Relaxed point defects in TaAlO4 (P2/c)

Each is one defect in a periodic cell, named by the atoms that it adds and removes. Nearby atoms may have rearranged, and its site needn't be the most stable one. Unless it was free, the lattice is the bulk crystal's, which may come from another functional.

Ta in place of one O atom (Al16O63Ta17, charge +1), loosely relaxed in r2SCAN:
96
Lattice="9.0469 -5.4558 0.1492 -9.0469 -5.4558 -0.1492 -0.0763 -5.4558 -9.7641" pbc="T T T"
O -1.351 -8.818 -9.517
O -1.323 -14.298 -9.392
O 3.166 -14.197 -9.357
O -5.643 -11.555 -9.401
O 3.228 -8.762 -9.354
O -1.115 -11.554 -9.321
O 3.402 -11.527 -9.299
O -1.133 -6.12 -9.345
Ta -4.623 -9.88 -8.696
Al -2.252 -12.838 -8.602
Al 2.157 -12.728 -8.553
Al -2.341 -7.391 -8.647
Ta -0.047 -15.41 -8.492
Ta 4.487 -9.909 -8.489
Ta -0.091 -9.843 -8.524
Al 2.196 -7.379 -8.547
O -3.45 -11.569 -7.851
O -3.392 -8.807 -7.753
O 1.068 -6.11 -7.782
O 5.547 -11.561 -7.671
O 0.99 -11.519 -7.715
O 1.165 -14.19 -7.644
O 1.25 -8.785 -7.641
O 5.702 -8.757 -7.535
O -1.287 -7.829 -7.208
O -5.832 -7.461 -7.109
O -1.291 -13.093 -6.991
O -5.631 -10.204 -7.017
O -1.143 -10.33 -6.894
O 3.443 -10.206 -6.843
O 3.18 -7.436 -6.834
O -1.133 -4.936 -6.83
Al -2.337 -9.046 -6.205
Al -6.795 -8.688 -6.184
Ta -4.536 -6.392 -6.164
Ta -0.073 -11.901 -6.123
Ta 4.727 -6.467 -6.082
Al 6.782 -9.064 -5.964
Al 2.216 -9.043 -6.05
Ta -0.526 -6.644 -5.853
Ta 1.844 -5.787 -5.921
O -3.499 -10.292 -5.393
O 1.005 -10.229 -5.282
O -3.252 -7.553 -5.334
O 1.244 -12.91 -5.158
O 5.541 -10.253 -5.202
O 1.17 -7.584 -5.139
O 5.798 -7.619 -5.1
O -5.678 -8.671 -4.621
O -1.236 -8.667 -4.63
O -1.194 -3.333 -4.596
O -1.103 -11.526 -4.459
O 3.229 -8.778 -4.462
O -5.61 -6.07 -4.535
O 3.335 -6.105 -4.476
O -1.273 -6.031 -4.241
Ta 0.123 -4.504 -3.796
Ta -4.565 -9.9 -3.704
Ta -0.04 -9.908 -3.663
Al -6.802 -7.301 -3.716
Al -2.359 -7.362 -3.615
Ta 4.465 -9.914 -3.534
Al 2.233 -7.429 -3.527
Al 6.828 -7.384 -3.531
O -3.273 -8.808 -2.855
O -3.54 -6.12 -2.903
O 1.04 -11.528 -2.832
O 1.11 -6.143 -2.818
O 5.532 -6.124 -2.826
O 1.307 -3.346 -2.803
O 1.229 -8.821 -2.744
O 5.803 -8.813 -2.724
O -5.786 -7.583 -2.157
O -1.273 -7.618 -2.078
O -5.617 -4.807 -2.068
O -1.256 -2.122 -2.113
O -1.081 -10.277 -2.031
O 3.284 -7.62 -2.023
O -1.002 -4.81 -2.023
O 3.449 -4.806 -1.969
Ta -4.52 -6.493 -1.258
Al -2.219 -3.62 -1.319
Al -2.23 -9.045 -1.234
Ta 4.534 -6.471 -1.153
Ta -0.047 -6.386 -1.25
Al 2.228 -3.573 -1.184
Ta -0.016 -1.002 -1.211
Al 2.208 -9.009 -1.146
O -3.466 -4.822 -0.518
O 1.04 -10.26 -0.373
O -3.251 -7.619 -0.391
O 1.065 -4.78 -0.356
O 5.6 -4.826 -0.359
O 5.762 -7.614 -0.284
O 1.239 -7.548 -0.345
O 1.251 -2.137 -0.338

Ta in place of one O atom (Al16O63Ta17, charge +3), loosely relaxed in r2SCAN:
96
Lattice="9.0469 -5.4558 0.1492 -9.0469 -5.4558 -0.1492 -0.0763 -5.4558 -9.7641" pbc="T T T"
O -1.346 -8.816 -9.504
O -1.326 -14.282 -9.392
O 3.169 -14.196 -9.354
O -5.648 -11.552 -9.379
O -1.106 -11.561 -9.36
O 3.239 -8.771 -9.365
O 3.402 -11.522 -9.306
O -1.117 -6.113 -9.324
Ta -4.61 -9.88 -8.715
Al -2.257 -12.826 -8.61
Al -2.349 -7.374 -8.648
Al 2.212 -7.419 -8.554
Ta -0.088 -15.394 -8.487
Al 2.187 -12.733 -8.544
Ta -0.079 -9.863 -8.545
Ta 4.506 -9.909 -8.49
O -3.432 -11.55 -7.859
O -3.397 -8.805 -7.75
O 0.989 -11.549 -7.726
O 5.552 -11.547 -7.676
O 1.26 -8.811 -7.65
O 1.059 -6.174 -7.676
O 1.177 -14.252 -7.601
O 5.695 -8.73 -7.523
O -1.308 -7.799 -7.197
O -5.822 -7.454 -7.111
O -1.281 -13.102 -6.993
O -5.64 -10.182 -6.996
O -1.134 -10.328 -6.913
O 3.455 -10.217 -6.851
O 3.215 -7.447 -6.847
O -1.133 -4.95 -6.821
Al -2.345 -9.064 -6.213
Al -6.758 -8.682 -6.192
Ta -4.526 -6.382 -6.165
Ta -0.066 -11.901 -6.126
Al 2.228 -9.091 -6.064
Ta 4.779 -6.494 -6.091
Al 6.776 -9.069 -5.966
Ta 1.935 -5.838 -5.977
Ta -0.592 -6.686 -5.827
O -3.504 -10.305 -5.398
O 1.007 -10.24 -5.281
O -3.235 -7.548 -5.335
O 1.23 -12.958 -5.156
O 5.539 -10.247 -5.195
O 1.157 -7.537 -5.227
O 5.815 -7.629 -5.083
O -5.701 -8.688 -4.629
O -1.209 -8.631 -4.647
O -1.196 -3.319 -4.585
O -1.11 -11.519 -4.462
O 3.207 -8.779 -4.47
O -5.607 -6.068 -4.544
O 3.332 -6.124 -4.5
O -1.286 -6.015 -4.254
Ta -4.554 -9.895 -3.703
Ta -0.045 -9.922 -3.66
Al -6.794 -7.277 -3.725
Ta 0.024 -4.419 -3.663
Al -2.378 -7.35 -3.601
Ta 4.464 -9.904 -3.535
Al 2.241 -7.439 -3.525
Al 6.801 -7.339 -3.507
O -3.268 -8.804 -2.863
O -3.545 -6.111 -2.892
O 1.072 -6.113 -2.903
O 1.041 -11.515 -2.825
O 1.212 -8.797 -2.752
O 5.518 -6.107 -2.832
O 1.28 -3.307 -2.789
O 5.796 -8.798 -2.717
O -5.787 -7.588 -2.164
O -1.272 -7.6 -2.08
O -5.623 -4.813 -2.07
O -1.251 -2.118 -2.109
O -1.078 -10.269 -2.024
O 3.272 -7.618 -2.024
O -1.012 -4.797 -2.038
O 3.437 -4.811 -1.99
Ta -4.537 -6.491 -1.257
Al -2.247 -3.59 -1.298
Al -2.239 -9.041 -1.239
Ta -0.004 -6.43 -1.236
Al 2.249 -3.575 -1.179
Ta -0.007 -0.995 -1.197
Al 2.215 -9.036 -1.147
Ta 4.523 -6.466 -1.147
O -3.471 -4.811 -0.516
O -3.254 -7.614 -0.398
O 1.068 -4.804 -0.395
O 5.601 -4.825 -0.366
O 1.045 -10.271 -0.333
O 1.245 -7.57 -0.338
O 5.765 -7.607 -0.283
O 1.253 -2.146 -0.328

Ta in place of one O atom (Al16O63Ta17, charge +5), loosely relaxed in r2SCAN:
96
Lattice="9.0469 -5.4558 0.1492 -9.0469 -5.4558 -0.1492 -0.0763 -5.4558 -9.7641" pbc="T T T"
O -1.339 -8.793 -9.465
O -1.346 -14.281 -9.355
O 3.175 -14.162 -9.369
O -5.654 -11.55 -9.414
O -1.078 -11.556 -9.394
O 3.229 -8.734 -9.371
O 3.389 -11.456 -9.319
O -1.099 -6.094 -9.267
Ta -4.577 -9.855 -8.775
Al -2.232 -12.791 -8.635
Al 2.204 -12.67 -8.589
Ta -0.033 -9.866 -8.589
Al -2.371 -7.337 -8.634
Ta -0.082 -15.373 -8.46
Ta 4.503 -9.844 -8.481
Al 2.182 -7.357 -8.511
O -3.396 -11.501 -7.935
O -3.405 -8.783 -7.766
O 1.002 -11.522 -7.729
O 5.562 -11.471 -7.691
O 1.162 -14.209 -7.553
O 1.223 -8.762 -7.624
O 5.614 -8.574 -7.421
O 1.047 -6.117 -7.446
O -5.718 -10.168 -7.161
O -1.411 -7.675 -7.115
O -1.298 -13.045 -6.973
O 3.284 -12.829 -7.037
O -1.117 -10.278 -6.94
O 3.454 -10.173 -6.86
O 3.181 -7.388 -6.822
O -1.116 -4.911 -6.8
Al -6.758 -8.481 -6.336
Al -2.378 -9.068 -6.225
Ta 4.915 -6.68 -6.193
Ta -4.479 -6.337 -6.159
Ta -0.082 -11.828 -6.123
Al 2.213 -9.088 -6.044
Al 6.831 -9.072 -5.916
Ta -0.421 -6.645 -5.915
Ta 2.249 -5.705 -5.781
O -3.52 -10.41 -5.481
O -3.415 -7.695 -5.29
O 1.258 -12.91 -5.163
O 5.576 -10.283 -5.181
O 0.974 -10.202 -5.249
O 1.273 -7.457 -5.189
O 5.871 -7.713 -5.012
O -6.182 -9.427 -4.895
O -1.219 -8.613 -4.685
O -5.616 -6.178 -4.565
O -1.131 -3.334 -4.559
O 3.206 -8.883 -4.453
O 3.527 -6.359 -4.456
O -1.112 -11.506 -4.445
O -1.241 -6.06 -4.351
Ta -4.51 -10.014 -3.746
Al -2.383 -7.38 -3.656
Al -6.928 -7.154 -3.677
Ta -0.104 -9.873 -3.631
Ta 0 -4.457 -3.568
Ta 4.499 -9.932 -3.5
Al 2.268 -7.519 -3.508
Al 6.835 -7.351 -3.481
O -3.287 -8.85 -2.902
O -3.535 -6.138 -2.91
O 1.098 -6.1 -2.914
O 0.991 -11.448 -2.781
O 5.536 -6.081 -2.828
O 1.229 -3.249 -2.777
O 1.195 -8.792 -2.718
O 5.798 -8.798 -2.696
O -5.784 -7.624 -2.266
O -1.277 -7.624 -2.112
O -5.632 -4.851 -2.078
O -1.261 -2.119 -2.075
O -1.102 -10.27 -1.988
O 3.285 -7.633 -2.005
O -1.05 -4.813 -2.032
O 3.437 -4.821 -2.043
Ta -4.557 -6.536 -1.273
Al -2.26 -3.574 -1.265
Al -2.266 -9.046 -1.239
Ta 0.005 -6.491 -1.246
Al 2.257 -3.56 -1.204
Ta -0.029 -0.991 -1.154
Al 2.223 -9.065 -1.134
Ta 4.501 -6.456 -1.121
O -3.463 -4.84 -0.563
O -3.256 -7.632 -0.404
O 1.081 -4.808 -0.438
O 5.584 -4.818 -0.358
O 1.055 -10.276 -0.287
O 1.239 -7.588 -0.324
O 5.752 -7.601 -0.268
O 1.255 -2.124 -0.303

Ta in place of one O atom (Al16O63Ta17, charge +7), loosely relaxed in r2SCAN:
96
Lattice="9.0469 -5.4558 0.1492 -9.0469 -5.4558 -0.1492 -0.0763 -5.4558 -9.7641" pbc="T T T"
O -1.355 -8.775 -9.473
O -1.332 -14.319 -9.379
O -5.65 -11.57 -9.436
O -1.04 -11.591 -9.395
O 3.444 -11.407 -9.363
O 3.228 -8.756 -9.4
O 3.139 -14.182 -9.29
O -1.107 -6.062 -9.227
Ta -4.544 -9.876 -8.832
Al -2.182 -12.842 -8.645
Al 2.332 -12.549 -8.607
Ta -0.068 -9.884 -8.629
Al -2.422 -7.352 -8.647
Al 2.176 -7.436 -8.558
Ta 4.557 -9.82 -8.536
Ta -0.128 -15.421 -8.426
O -3.269 -11.543 -7.962
O -3.441 -8.791 -7.781
O 1.032 -11.613 -7.681
O 5.564 -11.481 -7.708
O 1.211 -8.832 -7.642
O 0.94 -6.252 -7.482
O 5.646 -8.577 -7.414
O -1.431 -7.801 -7.164
O -5.329 -10.515 -7.135
O -7.776 -9.411 -7.066
O -1.118 -13.221 -7.022
O 3.249 -12.868 -7.019
O -1.139 -10.319 -6.96
O 3.487 -10.193 -6.911
O 3.126 -7.438 -6.856
O -1.168 -5.027 -6.75
Ta 4.914 -6.711 -6.283
Al -2.425 -9.11 -6.242
Ta -4.476 -6.301 -6.171
Ta -0.135 -11.798 -6.123
Al 2.264 -9.138 -6.106
Al -6.832 -8.28 -6.129
Ta -0.534 -6.746 -5.974
Ta 2.235 -5.587 -6.05
Al 6.845 -9.082 -5.886
O -3.471 -10.411 -5.471
O -3.361 -7.637 -5.331
O 5.55 -10.254 -5.177
O 0.967 -10.124 -5.25
O 1.214 -7.141 -5.162
O 5.939 -7.648 -5.061
O 1.177 -12.768 -5.035
O -6.177 -9.396 -4.952
O -1.188 -8.543 -4.726
O 3.476 -6.26 -4.589
O -5.63 -6.171 -4.58
O 3.164 -8.823 -4.481
O -1.127 -3.343 -4.538
O -1.111 -11.449 -4.426
O -1.186 -6.019 -4.352
Ta -4.514 -9.995 -3.823
Al -2.388 -7.334 -3.66
Ta -0.096 -9.818 -3.634
Al 2.263 -7.405 -3.564
Al -6.936 -7.082 -3.601
Ta 4.453 -9.894 -3.502
Al 6.829 -7.313 -3.505
Ta -0.124 -4.417 -3.369
O -3.287 -8.828 -2.952
O -3.551 -6.101 -2.927
O 5.527 -6.068 -2.875
O 1.044 -5.997 -2.889
O 1.217 -3.223 -2.764
O 1.004 -11.363 -2.72
O 5.761 -8.756 -2.714
O 1.156 -8.674 -2.697
O -5.788 -7.614 -2.259
O -1.291 -7.599 -2.112
O -5.651 -4.824 -2.075
O 3.447 -4.818 -2.083
O -1.26 -2.119 -2.089
O -1.091 -10.256 -1.984
O 3.244 -7.593 -2.011
O -1.141 -4.806 -1.911
Al -2.272 -9.042 -1.285
Ta -4.537 -6.556 -1.286
Al -2.324 -3.523 -1.259
Ta 0.056 -6.573 -1.218
Ta 4.515 -6.426 -1.202
Al 2.269 -3.583 -1.23
Ta -0.042 -0.971 -1.157
Al 2.22 -9.048 -1.119
O -3.452 -4.854 -0.598
O -3.261 -7.672 -0.4
O 1.084 -4.843 -0.442
O 5.618 -4.827 -0.394
O 5.716 -7.605 -0.277
O 1.227 -2.132 -0.321
O 1.057 -10.265 -0.199
O 1.247 -7.628 -0.203

Ta in place of one O atom (Al16O63Ta17, charge -1), loosely relaxed in r2SCAN:
96
Lattice="9.0469 -5.4558 0.1492 -9.0469 -5.4558 -0.1492 -0.0763 -5.4558 -9.7641" pbc="T T T"
O -5.899 -8.807 -9.459
O -1.353 -14.246 -9.422
O -5.626 -11.564 -9.439
O -1.334 -8.789 -9.449
O 3.194 -8.791 -9.392
O -1.185 -6.152 -9.393
O -1.126 -11.558 -9.341
O 3.37 -11.575 -9.292
Ta -4.519 -9.894 -8.686
Ta -0.068 -15.456 -8.604
Al -2.316 -12.815 -8.604
Ta -0.055 -9.882 -8.568
Al 2.167 -12.804 -8.494
Ta 4.408 -9.943 -8.477
Al 2.199 -7.364 -8.55
Al -2.314 -7.342 -8.543
O 0.995 -6.175 -7.868
O -3.491 -11.547 -7.847
O 1.011 -11.546 -7.76
O 5.477 -11.56 -7.656
O -3.315 -8.775 -7.728
O 1.222 -8.799 -7.684
O 5.609 -8.736 -7.6
O -5.803 -7.583 -7.095
O -1.399 -13.001 -6.982
O -5.531 -10.276 -7.028
O -1.285 -7.546 -6.99
O -1.408 -4.823 -6.964
O -1.108 -10.217 -6.933
O 3.212 -7.558 -6.935
O 3.376 -10.249 -6.833
Al -6.488 -9.042 -6.184
Al -2.249 -8.946 -6.152
Ta 0.04 -3.509 -6.169
Ta -0.045 -11.793 -6.101
Al 2.169 -8.95 -6.061
Ta -4.579 -6.429 -6.138
Ta 4.484 -6.439 -6.077
Ta -0.014 -6.229 -6.137
Al 6.469 -9.008 -6.001
O -3.466 -10.243 -5.38
O 1.021 -10.215 -5.28
O -3.296 -7.547 -5.291
O 1.288 -12.962 -5.182
O 5.455 -10.263 -5.202
O 1.211 -7.548 -5.233
O 1.392 -4.88 -5.225
O 5.687 -7.573 -5.12
O -5.683 -8.725 -4.597
O -1.106 -11.56 -4.457
O -1.305 -8.796 -4.53
O 3.225 -8.772 -4.475
O -5.636 -6.084 -4.512
O 7.649 -8.805 -4.4
O -1.079 -6.15 -4.419
O 3.49 -6.11 -4.401
Ta -4.481 -9.952 -3.728
Al -6.816 -7.35 -3.745
Al -2.273 -7.345 -3.689
Al 2.22 -7.337 -3.664
Ta 0.014 -4.557 -3.704
Ta -0.032 -9.891 -3.643
Al 6.767 -7.358 -3.55
Ta 4.44 -9.89 -3.531
O 1.031 -11.555 -2.865
O -3.496 -6.099 -2.934
O -3.279 -8.779 -2.827
O 1.236 -8.777 -2.768
O 1.081 -6.138 -2.823
O 5.587 -6.115 -2.763
O 1.253 -3.337 -2.806
O 5.74 -8.78 -2.686
O -5.795 -7.591 -2.18
O -1.266 -7.597 -2.096
O -5.613 -4.812 -2.073
O -1.278 -2.129 -2.115
O -1.084 -10.265 -2.023
O 3.259 -7.604 -2.03
O -1.073 -4.819 -1.995
O 3.464 -4.822 -1.969
Ta -4.526 -6.492 -1.304
Al -2.236 -3.569 -1.282
Al -2.257 -9.035 -1.234
Al 2.225 -9.009 -1.169
Ta -0.03 -6.437 -1.224
Al 2.239 -3.588 -1.227
Ta -0.004 -1.004 -1.229
Ta 4.516 -6.476 -1.14
O 1.092 -10.281 -0.481
O -3.44 -4.823 -0.527
O -3.267 -7.593 -0.416
O 1.072 -4.814 -0.422
O 1.25 -2.158 -0.37
O 1.227 -7.6 -0.297
O 5.569 -4.824 -0.332
O 5.742 -7.623 -0.236

Ta in place of one O atom (Al16O63Ta17, charge -3), loosely relaxed in r2SCAN:
96
Lattice="9.0469 -5.4558 0.1492 -9.0469 -5.4558 -0.1492 -0.0763 -5.4558 -9.7641" pbc="T T T"
O -1.353 -8.85 -9.509
O -5.859 -8.801 -9.461
O -1.308 -14.31 -9.404
O -5.64 -11.612 -9.39
O 3.221 -8.802 -9.363
O -1.066 -11.563 -9.337
O 3.399 -11.561 -9.292
O -1.155 -6.163 -9.312
Al -2.201 -12.895 -8.644
Al -2.348 -7.443 -8.637
Al 2.216 -7.427 -8.556
Al 2.2 -12.82 -8.549
Ta -4.53 -10.054 -8.523
Ta -0.075 -9.868 -8.516
Ta 4.489 -9.933 -8.483
Ta -0.029 -15.474 -8.293
O -3.317 -11.644 -7.973
O 1.081 -6.171 -7.823
O 5.51 -11.604 -7.679
O 1.011 -11.523 -7.718
O -3.339 -8.81 -7.717
O 1.162 -14.118 -7.616
O 1.27 -8.816 -7.648
O 5.624 -8.723 -7.593
O -1.205 -7.854 -7.196
O -5.837 -7.465 -7.055
O -1.289 -13.063 -7.008
O -1.121 -10.334 -6.882
O -5.809 -10.124 -6.928
O 3.162 -7.44 -6.86
O 3.432 -10.208 -6.832
O 7.515 -10.189 -6.806
Ta -4.436 -11.697 -6.351
Al -2.271 -9.022 -6.161
Al -6.833 -8.732 -6.152
Ta -0.63 -6.283 -6.17
Ta -0.061 -11.919 -6.127
Ta -4.552 -6.382 -6.141
Al 2.21 -8.995 -6.026
Al 6.625 -8.885 -5.95
Ta 1.764 -5.848 -5.89
O -3.5 -10.208 -5.378
O -3.217 -7.521 -5.356
O 1.034 -10.252 -5.287
O 5.487 -10.213 -5.199
O 1.246 -12.919 -5.136
O 1.216 -7.657 -5.085
O 5.787 -7.494 -5.136
O -1.284 -8.766 -4.561
O -5.682 -8.665 -4.6
O -1.205 -3.319 -4.62
O -1.07 -11.527 -4.464
O -5.619 -6.085 -4.516
O 3.257 -8.802 -4.447
O 3.319 -6.086 -4.376
O -1.27 -6.013 -4.344
Ta 0.142 -4.555 -3.893
Ta -4.576 -9.926 -3.696
Ta 0.002 -9.894 -3.671
Al -2.303 -7.362 -3.661
Al -6.806 -7.328 -3.684
Al 6.816 -7.361 -3.573
Ta 4.477 -9.912 -3.514
Al 2.246 -7.444 -3.529
O -3.276 -8.812 -2.86
O -3.523 -6.139 -2.938
O 1.047 -11.542 -2.823
O 1.118 -6.145 -2.833
O 5.545 -6.121 -2.797
O 1.313 -3.372 -2.811
O 1.259 -8.839 -2.697
O 5.817 -8.801 -2.733
O -5.777 -7.565 -2.135
O -1.249 -7.612 -2.113
O -5.621 -4.815 -2.068
O -1.25 -2.092 -2.11
O -1.078 -10.272 -2.05
O 3.304 -7.638 -2.02
O -0.997 -4.82 -2.026
O 3.455 -4.81 -1.926
Ta -0.027 -6.384 -1.267
Al -2.204 -3.62 -1.332
Al -2.194 -9.051 -1.222
Ta -4.47 -6.446 -1.242
Al 2.227 -3.566 -1.203
Ta -0.008 -0.943 -1.164
Al 2.23 -9.048 -1.061
Ta 4.533 -6.493 -1.137
O -3.447 -4.835 -0.574
O 1.02 -10.276 -0.369
O -3.225 -7.638 -0.45
O 1.27 -7.534 -0.355
O 1.078 -4.779 -0.362
O 5.783 -7.619 -0.288
O 5.607 -4.838 -0.348
O 1.243 -2.162 -0.34

Ta in place of one O atom (Al16O63Ta17, charge +2, atomic moments summing to 0.8 μB), loosely relaxed in r2SCAN:
96
Lattice="9.0469 -5.4558 0.1492 -9.0469 -5.4558 -0.1492 -0.0763 -5.4558 -9.7641" pbc="T T T"
O -1.348 -8.82 -9.513
O -1.324 -14.291 -9.39
O 3.169 -14.197 -9.357
O -5.65 -11.553 -9.388
O 3.23 -8.761 -9.354
O -1.11 -11.558 -9.34
O 3.402 -11.523 -9.304
O -1.129 -6.118 -9.337
Ta -4.612 -9.881 -8.709
Al -2.348 -7.383 -8.654
Al -2.255 -12.832 -8.605
Al 2.173 -12.731 -8.551
Ta -0.072 -15.406 -8.486
Ta -0.084 -9.857 -8.537
Ta 4.494 -9.907 -8.489
Al 2.195 -7.392 -8.539
O -3.44 -11.558 -7.857
O -3.394 -8.805 -7.754
O 5.545 -11.555 -7.677
O 0.989 -11.534 -7.72
O 1.035 -6.157 -7.692
O 1.169 -14.212 -7.639
O 1.253 -8.8 -7.644
O 5.696 -8.741 -7.529
O -1.303 -7.813 -7.209
O -5.829 -7.456 -7.111
O -1.287 -13.097 -6.989
O -5.623 -10.188 -7.007
O -1.139 -10.328 -6.904
O 3.448 -10.209 -6.846
O 3.197 -7.436 -6.837
O -1.145 -4.939 -6.829
Al -2.342 -9.055 -6.211
Al -6.785 -8.687 -6.198
Ta -4.533 -6.388 -6.167
Ta -0.07 -11.896 -6.125
Al 2.222 -9.063 -6.057
Ta 4.758 -6.482 -6.088
Al 6.773 -9.064 -5.963
Ta -0.564 -6.669 -5.857
Ta 1.916 -5.798 -5.923
O -3.501 -10.298 -5.395
O 1.007 -10.234 -5.281
O -3.246 -7.552 -5.336
O 1.232 -12.938 -5.157
O 5.537 -10.25 -5.198
O 1.159 -7.552 -5.185
O 5.807 -7.623 -5.089
O -5.695 -8.684 -4.627
O -1.218 -8.646 -4.646
O -1.197 -3.325 -4.588
O -1.108 -11.52 -4.46
O 3.216 -8.779 -4.465
O -5.609 -6.072 -4.541
O 3.356 -6.123 -4.469
O -1.271 -6.027 -4.264
Ta -4.558 -9.897 -3.703
Ta -0.043 -9.914 -3.662
Al -6.798 -7.288 -3.722
Ta 0.078 -4.459 -3.734
Al -2.366 -7.356 -3.614
Ta 4.466 -9.91 -3.536
Al 2.239 -7.436 -3.522
Al 6.813 -7.359 -3.517
O -3.267 -8.806 -2.861
O -3.541 -6.118 -2.898
O 1.039 -11.522 -2.828
O 1.094 -6.135 -2.85
O 5.529 -6.114 -2.824
O 1.292 -3.325 -2.796
O 1.222 -8.813 -2.748
O 5.8 -8.807 -2.722
O -5.788 -7.586 -2.16
O -1.272 -7.61 -2.083
O -5.62 -4.813 -2.071
O -1.254 -2.119 -2.109
O -1.078 -10.271 -2.026
O 3.282 -7.623 -2.022
O -0.998 -4.807 -2.04
O 3.444 -4.805 -1.977
Ta -4.53 -6.49 -1.256
Al -2.229 -3.61 -1.313
Al -2.235 -9.043 -1.237
Ta -0.023 -6.411 -1.243
Al 2.24 -3.572 -1.178
Ta -0.012 -0.998 -1.203
Al 2.214 -9.027 -1.146
Ta 4.528 -6.469 -1.15
O -3.467 -4.818 -0.521
O -3.252 -7.617 -0.396
O 1.069 -4.792 -0.375
O 5.6 -4.823 -0.362
O 1.046 -10.27 -0.345
O 1.244 -7.559 -0.346
O 5.763 -7.613 -0.289
O 1.251 -2.141 -0.327

Ta in place of one O atom (Al16O63Ta17, charge +4, atomic moments summing to 0.6 μB), loosely relaxed in r2SCAN:
96
Lattice="9.0469 -5.4558 0.1492 -9.0469 -5.4558 -0.1492 -0.0763 -5.4558 -9.7641" pbc="T T T"
O -1.346 -8.811 -9.491
O -1.328 -14.28 -9.389
O 3.171 -14.186 -9.353
O -1.111 -11.564 -9.36
O -5.654 -11.544 -9.373
O 3.238 -8.764 -9.376
O 3.405 -11.498 -9.321
O -1.106 -6.106 -9.313
Ta -4.592 -9.87 -8.737
Al -2.263 -12.827 -8.609
Al 2.212 -12.701 -8.56
Al -2.348 -7.362 -8.644
Al 2.207 -7.425 -8.563
Ta -0.096 -15.393 -8.487
Ta -0.075 -9.866 -8.548
Ta 4.517 -9.892 -8.5
O -3.433 -11.538 -7.862
O 0.991 -11.56 -7.731
O 5.567 -11.523 -7.685
O -3.397 -8.803 -7.749
O 1.261 -8.812 -7.653
O 1.042 -6.193 -7.647
O 1.195 -14.311 -7.539
O 5.683 -8.698 -7.505
O -1.315 -7.781 -7.182
O -5.788 -7.408 -7.151
O -1.274 -13.108 -6.995
O -5.644 -10.157 -6.987
O -1.128 -10.326 -6.917
O 3.466 -10.196 -6.86
O 3.198 -7.417 -6.84
O -1.141 -4.961 -6.814
Al -2.345 -9.068 -6.214
Al -6.685 -8.608 -6.242
Ta -4.496 -6.345 -6.163
Ta -0.062 -11.904 -6.126
Al 2.228 -9.095 -6.065
Ta 4.817 -6.515 -6.09
Al 6.789 -9.07 -5.959
Ta 1.983 -5.816 -6.009
Ta -0.588 -6.677 -5.833
O -3.5 -10.322 -5.404
O 1.007 -10.24 -5.282
O -3.242 -7.554 -5.334
O 1.244 -12.975 -5.177
O 5.547 -10.242 -5.186
O 1.171 -7.506 -5.237
O 5.835 -7.644 -5.068
O -5.739 -8.737 -4.659
O -1.201 -8.624 -4.654
O -5.604 -6.082 -4.551
O -1.185 -3.334 -4.575
O -1.104 -11.527 -4.463
O 3.204 -8.78 -4.47
O 3.329 -6.121 -4.523
O -1.297 -6.027 -4.261
Ta -4.552 -9.903 -3.703
Ta -0.048 -9.923 -3.663
Al -6.807 -7.287 -3.735
Al -2.387 -7.356 -3.6
Ta -0.031 -4.445 -3.583
Ta 4.456 -9.905 -3.521
Al 2.227 -7.44 -3.53
Al 6.808 -7.342 -3.498
O -3.272 -8.806 -2.867
O -3.553 -6.113 -2.886
O 1.047 -6.11 -2.897
O 1.04 -11.521 -2.826
O 5.513 -6.104 -2.842
O 1.269 -3.323 -2.801
O 1.203 -8.796 -2.748
O 5.785 -8.793 -2.709
O -5.79 -7.605 -2.184
O -1.278 -7.601 -2.078
O -5.631 -4.821 -2.065
O -1.251 -2.127 -2.102
O -1.077 -10.273 -2.023
O 3.26 -7.614 -2.026
O -1.055 -4.8 -2.014
O 3.432 -4.819 -2.002
Ta -4.552 -6.51 -1.257
Al -2.267 -3.571 -1.278
Al -2.242 -9.046 -1.242
Ta -0.003 -6.468 -1.207
Ta 4.519 -6.468 -1.154
Al 2.244 -3.584 -1.188
Ta -0.004 -0.994 -1.2
Al 2.216 -9.044 -1.147
O -3.47 -4.817 -0.519
O -3.262 -7.621 -0.394
O 1.059 -4.817 -0.406
O 5.604 -4.828 -0.377
O 1.048 -10.274 -0.322
O 1.24 -7.593 -0.313
O 5.759 -7.606 -0.274
O 1.251 -2.151 -0.334
